Relaxed structures: P63/mmc MnAs(10-10) on I-42d CuInS2(110)

2 cells of MnAs(10-10) on 1 of CuInS2(110), with [1-213] along [1-11]; the film is strained by +4.0% and −2.4% in the plane and −0.9% along its normal. The learned potential PET-MAD placed the film on the substrate, for up to three pairs of terminations. DFT then relaxed up to 6 Å on each side of the interface, with the rest of the substrate held and the rest of the film rigid, and the same atoms of each slab alone.

The interface (16 As, 12 Cu, 12 In, 16 Mn and 24 S atoms), relaxed in r2SCAN+rVV10:
80
Lattice="6.7768 0 0 -2.3177 6.3681 0 0 0 50.4" pbc="T T F"
S 1.046 3.769 7.677
S 5.702 0.843 7.801
In 1.35 5.997 8.409
Cu -0.854 2.984 8.477
Cu 2.058 3.312 9.659
S 4.342 3.916 9.746
In 0.067 0.03 9.826
S 2.329 0.976 9.966
S 1.138 4.064 11.651
In 5.593 3.179 11.761
Cu 1.089 6.367 11.761
S 5.591 0.704 11.886
S 2.187 0.704 13.597
Cu 0 0 13.71
In 2.23 3.184 13.71
S 4.546 4.072 13.823
S 5.705 0.888 15.541
In 3.388 0 15.654
Cu -1.159 3.184 15.654
S 1.028 3.888 15.767
S 4.416 3.888 17.485
In 0 0 17.597
Cu 2.23 3.184 17.597
S 2.316 0.888 17.71
S 1.157 4.072 19.428
Cu 3.388 0 19.541
In -1.159 3.184 19.541
S 5.575 0.704 19.654
S 2.187 0.704 21.371
Cu 0 0 21.484
In 2.23 3.184 21.484
S 4.546 4.072 21.597
S 5.705 0.888 23.315
In 3.388 0 23.428
Cu -1.159 3.184 23.428
S 1.028 3.888 23.541
S 4.371 3.894 25.174
Cu 2.175 3.245 25.436
In -2.283 6.356 25.372
S 2.354 0.916 25.518
Cu 1.365 6.111 26.938
S 0.888 3.959 27.205
S 5.677 0.652 27.503
In 5.214 3.193 27.482
In 2.749 3.665 28.908
Cu 0.287 0.618 29.384
S 2.329 1.419 30.019
S 4.794 4.901 30.228
As 5.777 1.746 31.077
As 1.42 4.793 31.08
Mn 3.604 0.829 31.98
Mn 1.315 2.393 32
Mn -0.868 4.089 32.075
Mn 3.638 5.73 32.073
As 1.39 0.083 33.144
As 3.599 3.255 33.079
As 4.765 0.099 34.201
As 0.253 3.245 34.203
Mn 0.252 0.875 35.272
Mn 4.754 2.473 35.253
Mn 2.493 4.06 35.253
Mn 0.214 5.648 35.266
As 2.508 1.676 36.326
As 4.737 4.859 36.326
As 5.896 1.676 37.394
As 1.349 4.859 37.394
Mn 3.645 0.879 38.463
Mn 1.371 2.471 38.463
Mn -0.903 4.064 38.463
Mn 3.6 5.655 38.463
As 1.393 0.083 39.532
As 3.623 3.268 39.532
As 4.781 0.083 40.6
As 0.234 3.268 40.6
Mn 0.256 0.879 41.669
Mn 4.759 2.471 41.669
Mn 2.486 4.064 41.669
Mn 0.212 5.655 41.669
As 2.508 1.676 42.737
As 4.737 4.859 42.737

The strained slab of P63/mmc MnAs(10-10) alone (16 As and 16 Mn atoms), relaxed in r2SCAN+rVV10:
32
Lattice="6.7768 0 0 -2.3177 6.3681 0 0 0 25.6" pbc="T T F"
As 5.925 1.712 6.987
As 1.377 4.896 6.987
Mn 3.716 0.885 8.041
Mn 1.356 2.539 8.043
Mn -0.831 4.069 8.041
Mn 3.585 5.723 8.043
As 1.421 0.12 8.945
As 3.651 3.304 8.945
As 4.809 0.12 10.225
As 0.261 3.304 10.225
Mn 0.294 0.909 11.187
Mn 4.777 2.515 11.188
Mn 2.524 4.093 11.187
Mn 0.23 5.699 11.188
As 2.535 1.712 12.266
As 4.765 4.896 12.266
As 5.924 1.712 13.334
As 1.377 4.896 13.334
Mn 3.672 0.916 14.403
Mn 1.399 2.508 14.403
Mn -0.875 4.1 14.403
Mn 3.628 5.692 14.403
As 1.421 0.12 15.471
As 3.65 3.304 15.471
As 4.809 0.12 16.54
As 0.262 3.304 16.54
Mn 0.284 0.916 17.608
Mn 4.787 2.508 17.608
Mn 2.513 4.1 17.608
Mn 0.24 5.692 17.608
As 2.535 1.712 18.677
As 4.765 4.896 18.677
